Relaxed point defects in GaAl3N4 (Pm)

Each is one defect in a periodic cell, named by the atoms that it adds and removes. Nearby atoms may have rearranged, and its site needn't be the most stable one. Unless it was free, the lattice is the bulk crystal's, which may come from another functional.

Co in place of one Al atom (Al23CoGa8N32, charge +2), relaxed in r2SCAN:
64
Lattice="-5.0348 6.2501 -5.4107 -5.0348 -6.2501 -5.4107 -5.0419 6.2501 5.4104" pbc="T T T"
N -8.167 -1.562 -8.133
Al -10.113 1.573 -8.114
N -8.143 1.573 -8.056
Al -7.524 -1.583 -6.372
N -10.724 1.572 -6.363
N -10.701 4.694 -6.362
Al -7.525 4.729 -6.372
Co -7.564 1.573 -6.326
Al -12.596 4.704 -6.333
N -8.088 0.073 -5.457
N -8.089 3.072 -5.459
Ga -5.036 -0.034 -5.391
Ga -10.123 3.125 -5.423
Ga -5.036 3.18 -5.39
N -8.103 6.244 -5.414
Al -7.555 -3.111 -3.603
N -5.647 -3.118 -3.568
Al -7.529 0.033 -3.563
N -5.648 0.012 -3.569
N -10.688 3.132 -3.581
Al -7.53 3.114 -3.562
N -5.649 3.132 -3.568
Al -12.566 6.213 -3.609
N -10.687 6.252 -3.574
Al -7.554 6.256 -3.605
N -5.647 6.264 -3.567
Al -10.086 7.823 -2.767
Al -5.033 -1.556 -2.714
N -8.163 -1.536 -2.733
N -3.133 -1.543 -2.723
Al -10.073 1.572 -2.714
N -8.17 1.573 -2.707
Al -5.018 1.572 -2.708
N -3.125 1.572 -2.716
Al -10.061 4.689 -2.726
N -8.162 4.682 -2.731
Al -5.033 4.701 -2.714
N -8.194 7.822 -2.712
N -10.706 1.572 -0.954
N -5.66 1.572 -0.95
N -10.695 4.692 -0.96
N -5.665 4.7 -0.951
N -10.807 7.823 -0.95
N -10.696 10.953 -0.96
Al -7.546 1.572 -0.905
Al -2.512 1.573 -0.922
Al -7.56 4.692 -0.921
Al -7.574 7.824 -0.929
Ga -10.071 0.021 -0.001
N -8.108 0.017 0.011
Ga -5.03 0.008 -0.012
Ga -10.071 3.123 -0.002
N -8.108 3.127 0.01
Ga -5.03 3.135 -0.011
N -3.067 3.151 -0.003
N -8.129 6.268 -0.021
Ga -5.086 6.268 -0.012
N -8.129 9.378 -0.02
N -5.653 3.143 1.837
Al -7.532 3.184 1.8
Al -7.562 6.272 1.798
N -5.653 6.263 1.829
Al -7.563 9.372 1.799
Al -5.026 4.705 2.685

Co in place of one Al atom (Al23CoGa8N32, charge -2, atomic moments summing to 1.9 μB), loosely relaxed in r2SCAN:
64
Lattice="-5.0348 6.2501 -5.4107 -5.0348 -6.2501 -5.4107 -5.0419 6.2501 5.4104" pbc="T T T"
Al -10.075 1.571 -8.12
N -8.256 -1.738 -8.045
N -8.253 1.736 -8.048
Al -7.554 -1.535 -6.374
Al -7.554 1.536 -6.376
N -10.702 4.682 -6.376
N -10.727 1.561 -6.347
Al -12.597 4.703 -6.322
Al -7.556 4.681 -6.338
Ga -10.071 0.001 -5.418
N -8.118 0.001 -5.4
Ga -10.062 3.125 -5.418
N -8.104 3.129 -5.406
Ga -15.079 6.251 -5.406
N -5.677 -3.113 -3.578
Al -7.57 0.001 -3.6
N -5.665 0.001 -3.574
N -10.697 3.12 -3.571
Al -7.566 3.124 -3.608
N -5.678 3.114 -3.578
N -10.488 6.252 -3.592
Al -7.595 6.251 -3.605
N -5.68 6.251 -3.565
Co -12.56 6.239 -3.471
N -8.178 -1.568 -2.727
Al -5.035 -1.566 -2.722
N -3.138 -1.535 -2.727
N -3.138 1.536 -2.727
Al -10.074 1.566 -2.712
N -8.178 1.57 -2.727
Al -5.036 1.567 -2.722
Al -10.085 4.704 -2.727
N -8.16 4.67 -2.704
Al -5.043 4.68 -2.709
Al -10.084 7.8 -2.726
N -8.16 7.832 -2.703
N -10.716 1.569 -0.956
N -5.667 1.569 -0.965
N -10.716 10.933 -0.956
Al -7.562 1.55 -0.91
Al -2.522 1.57 -0.927
N -10.7 4.681 -0.948
Al -7.569 4.683 -0.917
N -5.693 4.691 -0.936
N -10.699 7.82 -0.948
Al -7.568 7.819 -0.916
N -8.14 0.001 -0.118
Ga -5.031 0.001 -0.005
N -3.049 0.001 -0.029
Ga -10.077 3.121 -0.002
N -8.113 3.127 -0.007
Ga -5.027 3.126 -0.007
N -3.069 3.123 0.006
Ga -10.085 6.251 -0.017
N -8.119 6.251 -0.008
Ga -10.077 9.38 -0.003
N -8.112 9.376 -0.006
Al -7.57 3.122 1.812
N -5.662 3.132 1.84
Al -2.53 3.128 1.804
Al -7.56 6.25 1.8
N -5.66 6.251 1.844
Al -7.57 9.377 1.813
Al -5.04 4.686 2.699

Co in place of one Al atom (Al23CoGa8N32, charge -4), loosely relaxed in r2SCAN:
64
Lattice="-5.0348 6.2501 -5.4107 -5.0348 -6.2501 -5.4107 -5.0419 6.2501 5.4104" pbc="T T T"
Al -10.047 1.559 -8.117
N -8.229 1.711 -8.042
N -8.204 -1.779 -7.852
Al -7.567 1.564 -6.355
N -10.666 4.661 -6.382
N -10.695 1.559 -6.333
Al -7.549 4.711 -6.344
Al -7.514 -1.576 -6.24
Al -12.569 4.681 -6.171
Ga -10.04 -0.006 -5.42
N -8.079 0.012 -5.36
Ga -10.05 3.126 -5.399
N -8.091 3.153 -5.414
Ga -14.919 6.13 -5.226
Co -12.911 5.706 -3.95
Al -12.585 3.285 -3.675
Al -7.548 -3.132 -3.55
N -5.654 -3.105 -3.564
N -5.631 0.024 -3.552
N -10.668 3.099 -3.558
N -5.663 3.138 -3.581
Al -7.544 3.166 -3.626
N -10.545 6.254 -3.577
Al -7.695 6.27 -3.611
Al -7.542 0.011 -3.537
N -5.854 6.328 -3.465
N -8.156 1.623 -2.769
Al -4.94 4.774 -2.819
N -8.149 -1.577 -2.696
Al -5.009 -1.559 -2.715
N -3.114 -1.525 -2.743
Al -10.054 1.559 -2.672
Al -4.969 1.616 -2.731
N -3.083 1.574 -2.746
Al -10.129 4.703 -2.726
N -8.2 4.671 -2.701
Al -10.125 7.804 -2.724
N -8.22 7.843 -2.694
N -5.606 1.626 -0.983
Al -7.492 1.662 -0.988
N -5.661 4.708 -0.971
Al -7.541 7.761 -0.953
N -10.721 10.936 -0.962
N -10.68 1.523 -0.908
Al -2.488 1.566 -0.924
N -10.674 4.685 -0.913
Al -7.536 4.697 -0.939
N -10.724 7.811 -0.94
N -8.036 0.125 -0.364
N -8.127 9.24 -0.073
Ga -5.113 0.011 0.002
N -3.099 0.009 -0.045
Ga -10.053 3.089 0.007
N -8.087 3.163 -0.01
Ga -4.99 3.166 -0.011
N -8.095 6.23 -0.009
Ga -10.062 6.265 -0.003
Ga -10.052 9.402 -0.003
N -3.037 3.095 0.07
Al -7.564 3.103 1.817
N -5.658 3.147 1.836
Al -7.529 6.275 1.799
N -5.626 6.25 1.848
Al -5.007 4.69 2.723

Co in place of one Al atom (Al23CoGa8N32, charge -3, atomic moments summing to 1.2 μB), loosely relaxed in r2SCAN:
64
Lattice="-5.0348 6.2501 -5.4107 -5.0348 -6.2501 -5.4107 -5.0419 6.2501 5.4104" pbc="T T T"
N -8.348 -1.8 -8.058
Al -10.067 1.564 -8.145
N -8.248 1.721 -8.11
Al -7.522 -1.436 -6.448
Al -7.529 1.437 -6.446
N -10.723 1.556 -6.368
N -10.695 4.68 -6.391
Al -7.556 4.669 -6.355
Al -12.59 4.714 -6.301
Ga -10.047 3.117 -5.437
N -8.096 3.096 -5.45
Ga -15.061 6.251 -5.405
N -8.153 0.003 -5.348
Al -7.565 -3.107 -3.63
N -5.682 -3.115 -3.582
Al -7.573 0.006 -3.582
N -5.664 0.004 -3.577
N -10.69 3.114 -3.59
Al -7.598 3.117 -3.636
N -5.717 3.109 -3.6
Al -12.601 3.156 -3.627
N -10.439 6.305 -3.636
Al -7.629 6.254 -3.631
N -5.711 6.255 -3.581
Co -12.447 6.076 -3.202
N -3.136 1.544 -2.751
N -8.174 -1.569 -2.72
Al -5.034 -1.569 -2.737
N -3.138 -1.538 -2.746
Al -10.074 1.571 -2.714
N -8.184 1.575 -2.72
Al -5.035 1.583 -2.744
Al -10.158 4.741 -2.745
N -8.19 4.672 -2.729
Al -5.102 4.676 -2.73
Al -10.076 7.823 -2.737
N -8.155 7.846 -2.722
N -10.718 1.568 -0.961
N -5.661 1.587 -0.989
N -10.675 7.833 -0.954
N -10.717 10.936 -0.964
Al -7.557 1.546 -0.902
Al -2.521 1.592 -0.947
N -10.662 4.661 -0.926
Al -7.595 4.683 -0.942
N -5.72 4.7 -0.947
Al -7.566 7.824 -0.939
N -8.142 0.006 -0.128
N -3.047 0.005 -0.066
Ga -5.032 0.013 -0.04
Ga -10.063 3.109 0
N -8.101 3.128 -0.02
Ga -5.012 3.145 -0.027
N -3.056 3.156 -0.023
Ga -5.049 6.25 -0.004
Ga -10.085 6.253 -0.027
N -8.117 6.257 -0.022
Ga -10.076 9.386 -0.007
N -8.109 9.371 -0.027
Al -7.565 3.115 1.791
N -5.657 3.149 1.826
Al -7.565 6.254 1.789
N -5.673 6.255 1.85
Al -5.034 4.693 2.695

Co in place of one Al atom (Al23CoGa8N32, charge -1, atomic moments summing to 2.7 μB), relaxed in r2SCAN:
64
Lattice="-5.0348 6.2501 -5.4107 -5.0348 -6.2501 -5.4107 -5.0419 6.2501 5.4104" pbc="T T T"
N -8.211 -1.661 -8.066
Al -10.068 1.567 -8.121
N -8.21 1.663 -8.065
N -10.716 1.563 -6.352
N -10.707 4.686 -6.369
Al -7.562 -1.572 -6.331
Al -7.562 1.574 -6.331
Al -12.599 4.692 -6.335
Al -7.559 4.69 -6.333
Ga -10.069 0 -5.418
N -8.107 0.001 -5.416
Ga -10.072 3.128 -5.414
N -8.112 3.139 -5.403
N -5.666 -3.119 -3.574
Al -7.566 0.001 -3.605
N -5.664 0.001 -3.572
N -10.699 3.125 -3.569
Al -7.56 3.13 -3.602
N -5.667 3.12 -3.574
Co -12.583 6.25 -3.596
N -10.566 6.251 -3.574
Al -7.571 6.25 -3.602
N -5.662 6.251 -3.568
N -8.179 -1.568 -2.731
Al -5.038 -1.562 -2.718
N -3.139 -1.545 -2.72
N -3.139 1.546 -2.72
Al -10.078 1.566 -2.716
N -8.179 1.57 -2.731
Al -5.038 1.564 -2.718
Al -10.072 4.692 -2.717
N -8.162 4.681 -2.704
Al -5.034 4.684 -2.71
Al -10.071 7.809 -2.717
N -8.161 7.821 -2.704
N -10.718 1.57 -0.957
N -5.672 1.565 -0.958
N -10.718 10.932 -0.957
Al -7.564 1.559 -0.925
Al -2.524 1.562 -0.923
N -10.711 4.686 -0.95
Al -7.562 4.686 -0.913
N -5.681 4.688 -0.941
N -10.71 7.815 -0.949
Al -7.562 7.816 -0.912
N -8.145 0.001 -0.11
Ga -10.066 0 -0.007
Ga -5.035 0 -0.002
N -3.061 0.001 -0.014
Ga -10.076 3.123 -0.004
N -8.113 3.125 -0.005
Ga -5.037 3.123 -0.003
N -3.076 3.112 0.009
Ga -10.081 6.251 -0.009
N -8.117 6.251 -0.005
Ga -10.077 9.379 -0.004
N -8.113 9.376 -0.005
Al -7.57 3.124 1.815
N -5.664 3.126 1.841
Al -2.525 3.122 1.809
Al -7.562 6.251 1.803
N -5.66 6.25 1.841
Al -7.57 9.377 1.815
Al -5.043 4.685 2.695

Co in place of one Al atom (Al23CoGa8N32, charge +1, atomic moments summing to 0.9 μB), relaxed in r2SCAN:
64
Lattice="-5.0348 6.2501 -5.4107 -5.0348 -6.2501 -5.4107 -5.0419 6.2501 5.4104" pbc="T T T"
Ga -10.072 0.007 -10.813
N -8.177 -1.564 -8.122
Al -10.08 1.562 -8.124
N -8.172 1.561 -8.13
N -10.722 1.562 -6.37
N -10.703 4.694 -6.353
Al -7.556 -1.563 -6.329
Al -7.58 1.561 -6.343
Al -12.59 4.694 -6.322
Al -7.557 4.687 -6.329
Ga -5.037 -3.135 -5.402
N -8.101 0.005 -5.42
Ga -10.073 3.123 -5.415
N -8.101 3.118 -5.42
N -13.144 6.25 -5.404
N -5.68 -3.133 -3.557
Al -7.558 0.009 -3.605
N -5.656 0.006 -3.584
N -10.697 3.118 -3.573
Al -7.56 3.114 -3.605
N -5.657 3.117 -3.583
Al -12.617 6.244 -3.595
Al -7.582 6.221 -3.609
N -5.679 6.257 -3.557
N -10.681 6.221 -3.546
Al -5.044 -1.562 -2.715
N -3.141 -1.562 -2.711
N -8.17 -1.548 -2.708
Al -10.074 1.561 -2.712
N -8.173 1.561 -2.71
Al -5.033 1.562 -2.717
N -3.135 1.562 -2.71
Al -10.059 4.647 -2.693
N -8.17 4.673 -2.707
Al -5.045 4.685 -2.715
Co -10.12 7.811 -2.747
N -8.238 7.814 -2.711
N -10.685 7.811 -0.994
N -10.705 1.561 -0.947
Al -7.563 1.562 -0.913
N -5.672 1.562 -0.944
Al -2.514 1.561 -0.917
N -10.71 4.675 -0.945
Al -7.555 4.68 -0.91
N -5.668 4.678 -0.942
Al -7.575 7.813 -0.888
N -10.711 10.947 -0.946
Ga -5.021 0.004 -0.02
N -3.074 -0.002 -0.004
N -8.109 3.123 0.007
Ga -5.019 3.119 -0.02
N -3.073 3.125 -0.005
Ga -10.058 6.219 -0.009
N -8.111 6.245 -0.003
Ga -5.038 6.251 -0.005
Ga -10.059 9.403 -0.008
N -8.111 9.38 -0.003
Al -7.583 3.128 1.816
Al -2.548 3.153 1.801
Al -7.563 6.251 1.812
N -5.662 6.254 1.836
Al -7.564 9.373 1.813
N -5.642 3.15 1.865
Al -5.024 4.725 2.717

Co in place of one Al atom (Al23CoGa8N32, charge +4, atomic moments summing to 1.7 μB), relaxed in r2SCAN:
64
Lattice="-5.0348 6.2501 -5.4107 -5.0348 -6.2501 -5.4107 -5.0419 6.2501 5.4104" pbc="T T T"
N -8.17 -1.553 -8.126
Al -10.095 1.563 -8.12
N -8.202 1.561 -8.124
N -10.736 1.562 -6.364
Al -7.57 -1.551 -6.334
Al -7.632 1.562 -6.346
Al -12.583 4.698 -6.318
N -10.698 4.7 -6.342
Al -7.569 4.675 -6.335
Ga -5.026 -6.235 -5.399
Ga -5.026 -3.141 -5.399
Ga -10.067 -0.003 -5.417
N -8.1 0.008 -5.418
Ga -10.066 3.127 -5.417
N -8.099 3.115 -5.419
N -13.144 6.253 -5.408
Al -7.567 -3.053 -3.638
N -5.688 -3.131 -3.561
Al -7.557 0.018 -3.607
N -5.656 0.006 -3.582
N -10.699 3.141 -3.578
Al -7.558 3.106 -3.608
N -5.656 3.117 -3.582
Al -7.567 6.178 -3.639
Al -12.674 6.265 -3.595
N -5.687 6.256 -3.56
N -10.663 6.334 -3.526
N -8.169 -1.552 -2.705
Al -5.037 -1.562 -2.708
N -3.134 -1.574 -2.717
Al -10.063 1.562 -2.728
N -8.174 1.561 -2.713
Al -5.019 1.562 -2.726
N -3.127 1.561 -2.713
Al -10.037 4.643 -2.681
N -8.168 4.676 -2.707
Al -5.04 4.687 -2.709
Co -10.088 7.81 -2.713
N -8.305 7.812 -2.707
N -10.662 7.811 -1.05
N -10.702 1.561 -0.959
N -5.678 1.56 -0.953
Al -7.567 1.561 -0.92
Al -2.514 1.559 -0.925
N -10.72 4.688 -0.948
Al -7.55 4.676 -0.91
N -5.664 4.673 -0.93
N -10.719 10.937 -0.947
Al -7.567 7.811 -0.834
Ga -5.002 0.018 -0.069
Ga -5.004 3.106 -0.068
N -3.073 -0.002 -0.009
N -8.109 3.122 0.002
N -3.074 3.122 -0.009
Ga -10.037 6.182 0.034
N -8.114 6.24 0.001
Ga -10.038 9.441 0.034
N -8.115 9.383 0.001
Al -7.639 3.108 1.815
Al -7.566 6.244 1.825
N -5.664 6.231 1.832
Al -7.566 9.379 1.827
N -5.627 3.038 1.882
Al -5.003 4.729 2.731

Co in place of one Al atom (Al23CoGa8N32, charge +3, atomic moments summing to 0.8 μB), relaxed in r2SCAN:
64
Lattice="-5.0348 6.2501 -5.4107 -5.0348 -6.2501 -5.4107 -5.0419 6.2501 5.4104" pbc="T T T"
N -8.167 -1.561 -8.136
Al -10.123 1.573 -8.108
N -8.149 1.573 -8.046
Al -7.53 -1.589 -6.377
N -10.734 1.572 -6.36
N -10.697 4.695 -6.362
Al -7.531 4.734 -6.376
Co -7.574 1.571 -6.333
Al -12.595 4.704 -6.337
N -8.081 0.081 -5.468
N -8.079 3.063 -5.469
Ga -5.026 -0.046 -5.374
Ga -10.137 3.121 -5.419
Ga -5.025 3.19 -5.374
N -8.101 6.242 -5.414
Al -7.558 -3.111 -3.606
N -5.648 -3.12 -3.568
Al -7.529 0.034 -3.555
N -5.649 0.013 -3.569
N -10.685 3.132 -3.579
Al -7.53 3.111 -3.556
N -5.65 3.131 -3.569
Al -12.559 6.205 -3.613
N -10.686 6.252 -3.574
Al -7.558 6.256 -3.605
N -5.648 6.265 -3.568
Al -10.081 7.824 -2.781
Al -5.028 -1.56 -2.713
N -8.158 -1.534 -2.734
N -3.132 -1.543 -2.725
Al -10.065 1.572 -2.719
N -8.168 1.572 -2.706
Al -5.013 1.572 -2.704
N -3.123 1.573 -2.716
Al -10.053 4.692 -2.733
N -8.159 4.679 -2.735
Al -5.029 4.706 -2.712
N -8.195 7.823 -2.714
N -10.708 1.572 -0.958
N -10.698 4.692 -0.964
N -5.663 4.698 -0.95
N -10.835 7.821 -0.955
N -10.699 10.952 -0.963
Al -7.544 1.573 -0.907
N -5.661 1.572 -0.95
Al -2.522 1.572 -0.922
Al -7.561 4.692 -0.927
Al -7.583 7.822 -0.933
Ga -10.063 0.026 0.012
N -8.11 0.019 0.012
Ga -5.025 0.01 -0.009
Ga -10.063 3.121 0.011
N -8.11 3.126 0.011
Ga -5.026 3.134 -0.009
N -3.066 3.152 -0.004
N -8.132 6.266 -0.02
Ga -5.101 6.273 -0.007
N -8.132 9.379 -0.021
N -5.652 3.145 1.836
Al -7.525 3.191 1.797
Al -7.561 6.276 1.8
N -5.651 6.263 1.831
Al -7.561 9.37 1.799
Al -5.018 4.704 2.678

Cr in place of one Ga atom (Al24CrGa7N32, charge +3), loosely relaxed in r2SCAN:
64
Lattice="-5.0348 6.2501 -5.4107 -5.0348 -6.2501 -5.4107 -5.0419 6.2501 5.4104" pbc="T T T"
N -8.172 -1.566 -8.132
Al -10.045 1.624 -8.113
N -8.171 1.566 -8.13
N -10.704 1.553 -6.38
Al -12.598 4.623 -6.367
Al -7.557 -1.564 -6.323
Al -7.556 1.562 -6.322
N -10.73 4.695 -6.35
Al -7.628 4.697 -6.322
Ga -5 -3.056 -5.365
Ga -10.06 -0.001 -5.428
N -8.103 -0.001 -5.418
Ga -10.074 3.12 -5.415
N -8.099 3.131 -5.421
Ga -5 3.056 -5.366
N -5.599 6.25 -3.73
N -5.664 -3.117 -3.571
Al -7.541 -0.001 -3.617
N -5.649 -0.001 -3.576
N -10.691 3.108 -3.557
Al -7.564 3.128 -3.611
N -5.664 3.117 -3.571
N -10.717 6.249 -3.581
Al -7.636 6.25 -3.617
Al -12.599 6.25 -3.532
Al -10.05 1.545 -2.778
N -8.176 -1.559 -2.719
N -3.124 -1.562 -2.703
Al -5.038 -1.547 -2.707
Al -5.039 1.545 -2.706
N -8.176 1.558 -2.718
N -3.125 1.561 -2.704
Al -5.01 4.625 -2.7
Al -10.073 4.682 -2.722
N -8.161 4.692 -2.724
Al -10.074 7.816 -2.723
N -8.162 7.807 -2.724
Al -7.565 1.625 -0.955
N -10.71 4.669 -0.961
N -5.67 4.696 -0.969
N -10.708 7.83 -0.96
N -10.646 1.429 -0.863
N -5.697 1.553 -0.939
Al -2.595 1.554 -0.912
Al -7.558 4.705 -0.924
Al -7.557 7.794 -0.924
N -10.644 11.074 -0.861
N -8.316 -0.002 -0.011
Ga -5.058 -0.001 0
N -3.091 0 -0.006
Cr -0.01 0.004 -0.007
N -8.112 3.13 -0.002
Ga -5.041 3.128 -0.004
N -3.066 3.118 -0.01
Ga -10.07 6.249 -0.007
N -8.115 6.25 -0.004
N -8.112 9.37 -0.002
Al -7.551 3.133 1.814
Al -2.529 3.121 1.8
Al -7.571 6.249 1.8
N -5.67 6.25 1.837
Al -7.552 9.366 1.814
N -5.655 3.142 1.855
Al -5.015 4.706 2.635

Cr in place of one Ga atom (Al24CrGa7N32, charge +1, atomic moments summing to 1.8 μB), loosely relaxed in r2SCAN:
64
Lattice="-5.0348 6.2501 -5.4107 -5.0348 -6.2501 -5.4107 -5.0419 6.2501 5.4104" pbc="T T T"
N -8.172 -1.568 -8.126
Al -10.06 1.587 -8.124
N -8.169 1.564 -8.128
N -10.703 1.558 -6.371
N -10.721 4.696 -6.353
Al -7.554 -1.562 -6.328
Al -7.556 1.564 -6.329
Al -12.61 4.673 -6.339
Al -7.58 4.689 -6.327
Ga -10.065 0 -5.419
N -8.103 0.001 -5.419
Ga -10.074 3.125 -5.417
N -8.105 3.127 -5.418
N -5.66 -3.119 -3.569
Al -7.553 -0.001 -3.61
N -5.655 -0.001 -3.573
N -10.695 3.117 -3.565
Al -7.56 3.126 -3.606
N -5.658 3.118 -3.569
Al -12.611 6.247 -3.586
Al -7.584 6.25 -3.605
N -10.708 6.252 -3.581
N -5.638 6.25 -3.622
N -8.174 -1.563 -2.719
Al -5.042 -1.556 -2.708
N -3.133 -1.56 -2.71
Al -10.064 1.554 -2.742
N -8.174 1.562 -2.721
Al -5.042 1.554 -2.708
N -3.134 1.564 -2.71
Al -10.079 4.688 -2.722
N -8.172 4.689 -2.718
Al -5.027 4.662 -2.712
Al -10.077 7.814 -2.721
N -8.17 7.811 -2.718
N -10.706 4.678 -0.956
N -5.667 4.691 -0.958
N -10.707 7.821 -0.956
N -10.686 1.519 -0.924
Al -7.574 1.578 -0.929
N -5.686 1.554 -0.942
Al -2.544 1.56 -0.918
Al -7.555 4.693 -0.922
Al -7.557 7.805 -0.92
N -10.688 10.979 -0.925
N -8.202 0.001 -0.006
Ga -5.037 -0.001 -0.003
N -3.069 0 -0.004
Cr -0.032 -0.001 -0.009
Ga -10.06 3.146 0.016
N -8.109 3.13 -0.004
Ga -5.039 3.124 -0.004
N -3.069 3.122 -0.01
N -8.112 6.248 -0.006
Ga -10.072 6.25 -0.004
Ga -10.061 9.353 0.015
N -8.11 9.37 -0.006
Al -7.562 3.13 1.81
N -5.662 3.133 1.847
Al -2.527 3.125 1.802
N -5.665 6.249 1.836
Al -7.567 6.252 1.804
Al -7.559 9.371 1.807
Al -5.028 4.696 2.671

Cr in place of one Ga atom (Al24CrGa7N32, charge -1, atomic moments summing to 3.2 μB), relaxed in r2SCAN:
64
Lattice="-5.0348 6.2501 -5.4107 -5.0348 -6.2501 -5.4107 -5.0419 6.2501 5.4104" pbc="T T T"
N -8.166 -1.567 -8.12
Al -10.074 1.55 -8.134
N -8.165 1.565 -8.115
N -10.706 1.573 -6.355
N -10.7 4.696 -6.37
Al -7.55 -1.566 -6.327
Al -7.552 1.564 -6.325
Al -12.603 4.702 -6.327
Al -7.544 4.679 -6.339
Cr -5.027 -6.178 -5.353
N -8.111 -0.002 -5.418
Ga -10.073 3.133 -5.424
N -8.115 3.123 -5.415
Ga -5.044 3.148 -5.421
N -5.667 -3.126 -3.567
Al -7.565 -0.002 -3.605
N -5.665 -0.005 -3.575
N -10.702 3.137 -3.595
Al -7.561 3.126 -3.607
N -5.663 3.116 -3.567
N -10.686 6.249 -3.567
Al -7.558 6.239 -3.583
Al -12.599 6.254 -3.608
N -5.694 6.221 -3.434
N -8.178 -1.564 -2.721
Al -5.045 -1.565 -2.723
N -3.149 -1.561 -2.728
Al -10.078 1.569 -2.739
N -8.172 1.564 -2.724
Al -5.045 1.557 -2.725
N -3.149 1.559 -2.733
Al -10.085 4.682 -2.711
N -8.189 4.674 -2.708
Al -5.04 4.674 -2.701
Al -10.082 7.813 -2.709
N -8.184 7.814 -2.711
N -10.735 1.642 -1.039
N -5.659 1.558 -0.96
N -10.748 10.872 -1
Al -7.559 1.558 -0.916
Al -2.515 1.57 -0.938
N -10.709 4.695 -0.946
Al -7.558 4.684 -0.918
N -5.671 4.668 -0.931
N -10.708 7.801 -0.945
Al -7.558 7.819 -0.921
N -8.038 0.012 0.002
Ga -5.029 0.001 -0.003
N -3.051 0.002 -0.003
Ga -10.075 3.1 -0.008
N -8.108 3.127 -0.008
Ga -5.035 3.113 -0.001
N -3.075 3.124 -0.005
Ga -10.073 6.248 -0.006
Ga -5.042 6.248 -0.015
N -8.108 6.251 -0.011
N -8.114 9.379 -0.01
Al -7.564 3.122 1.805
N -5.664 3.113 1.83
Al -2.53 3.12 1.807
Al -7.562 6.248 1.801
N -5.663 6.248 1.825
Al -7.565 9.377 1.8
Al -5.053 4.686 2.7

Cr in place of one Ga atom (Al24CrGa7N32, charge -3, atomic moments summing to 3.2 μB), loosely relaxed in r2SCAN:
64
Lattice="-5.0348 6.2501 -5.4107 -5.0348 -6.2501 -5.4107 -5.0419 6.2501 5.4104" pbc="T T T"
N -8.13 -1.574 -8.096
Al -10.068 1.546 -8.147
N -8.151 1.581 -8.105
N -10.674 1.555 -6.379
N -10.718 4.685 -6.367
Al -7.689 4.688 -6.361
Al -7.531 -1.564 -6.315
Al -7.513 1.612 -6.305
Al -12.658 4.698 -6.267
Ga -10.051 -0.007 -5.467
N -8.083 0.011 -5.417
Ga -10.132 3.115 -5.402
N -8.174 3.123 -5.393
Ga -10.143 6.257 -5.384
N -8.179 6.252 -5.404
Ga -4.953 3.458 -5.32
N -5.674 -3.134 -3.574
Al -7.574 -0.002 -3.591
N -5.679 -0.002 -3.57
Al -12.575 3.109 -3.594
Al -7.59 3.111 -3.596
Al -12.582 6.255 -3.582
Al -7.556 6.25 -3.612
N -10.68 3.124 -3.536
N -5.737 3.058 -3.49
N -10.675 6.262 -3.501
N -5.729 6.283 -3.462
Al -5.021 4.689 -2.858
N -3.225 -1.566 -2.782
N -8.181 -1.576 -2.725
Al -5.091 -1.57 -2.729
Al -10.089 1.528 -2.676
N -8.195 1.545 -2.707
Al -5.044 1.548 -2.711
N -3.14 1.54 -2.715
Al -10.076 4.687 -2.682
N -8.191 4.681 -2.713
N -8.191 7.819 -2.713
Al -10.082 7.856 -2.671
N -10.981 10.868 -1.189
N -10.731 1.594 -0.965
N -5.645 1.568 -0.957
N -5.638 4.678 -1
Al -2.494 1.531 -0.905
Al -7.537 1.57 -0.917
N -10.692 4.714 -0.919
Al -7.528 4.683 -0.943
Al -7.522 7.783 -0.936
N -10.668 7.907 -0.893
N -7.88 0.062 0.035
Ga -10.078 3.086 -0.015
N -8.104 3.137 -0.021
Ga -5.02 3.13 -0.04
N -3.063 3.122 -0.004
N -8.099 6.232 -0.024
Ga -10.069 6.309 -0.004
N -7.951 9.291 0.006
Cr -9.951 12.217 -0.048
Al -7.562 3.133 1.795
N -5.661 3.121 1.785
Al -2.532 3.112 1.81
Al -7.566 6.236 1.793
N -5.665 6.26 1.774
Al -5.069 4.704 2.672

Cr in place of one Ga atom (Al24CrGa7N32, charge -2, atomic moments summing to 3.7 μB), relaxed in r2SCAN:
64
Lattice="-5.0348 6.2501 -5.4107 -5.0348 -6.2501 -5.4107 -5.0419 6.2501 5.4104" pbc="T T T"
Al -10.079 1.543 -8.154
N -8.161 -1.569 -8.111
N -8.161 1.567 -8.111
N -10.699 1.577 -6.358
N -10.684 4.671 -6.383
Al -7.546 -1.572 -6.322
Al -7.546 1.57 -6.322
Al -12.582 4.694 -6.331
Al -7.554 4.694 -6.332
N -8.108 -0.001 -5.416
Ga -10.069 3.127 -5.419
N -8.116 3.123 -5.411
Cr -15.008 6.266 -5.34
N -5.672 -3.119 -3.565
Al -7.568 0 -3.599
N -5.666 -0.001 -3.573
N -10.702 3.132 -3.59
Al -7.566 3.128 -3.605
N -5.671 3.118 -3.566
Al -12.598 6.249 -3.617
Al -7.58 6.249 -3.598
N -10.682 6.249 -3.541
N -5.765 6.247 -3.392
N -8.176 -1.565 -2.725
Al -5.042 -1.567 -2.728
N -3.151 -1.558 -2.736
Al -10.087 1.558 -2.705
N -8.176 1.565 -2.724
Al -5.043 1.565 -2.729
N -3.154 1.556 -2.738
Al -10.091 4.676 -2.701
N -8.201 4.67 -2.709
Al -5.045 4.704 -2.739
Al -10.09 7.822 -2.701
N -8.201 7.828 -2.709
N -5.649 1.578 -0.971
N -10.784 1.658 -1.033
N -10.774 10.851 -1.024
Al -7.548 1.552 -0.919
Al -2.525 1.558 -0.923
N -10.705 4.69 -0.932
Al -7.552 4.684 -0.929
N -5.666 4.672 -0.946
N -10.705 7.809 -0.932
Al -7.551 7.815 -0.93
N -7.882 -0.003 -0.015
Ga -5.082 -0.001 -0.002
N -3.112 0 -0.005
Ga -10.077 3.063 -0.006
N -8.101 3.129 -0.012
Ga -5.036 3.122 -0.005
N -3.085 3.127 0.002
Ga -10.073 6.249 -0.007
N -8.105 6.25 -0.016
Ga -5.043 6.249 -0.024
Ga -10.077 9.432 -0.007
N -8.103 9.37 -0.013
Al -7.563 3.122 1.803
N -5.667 3.118 1.824
Al -2.532 3.121 1.806
Al -7.561 6.25 1.798
N -5.664 6.249 1.818
Al -7.564 9.376 1.802
Al -5.051 4.693 2.709
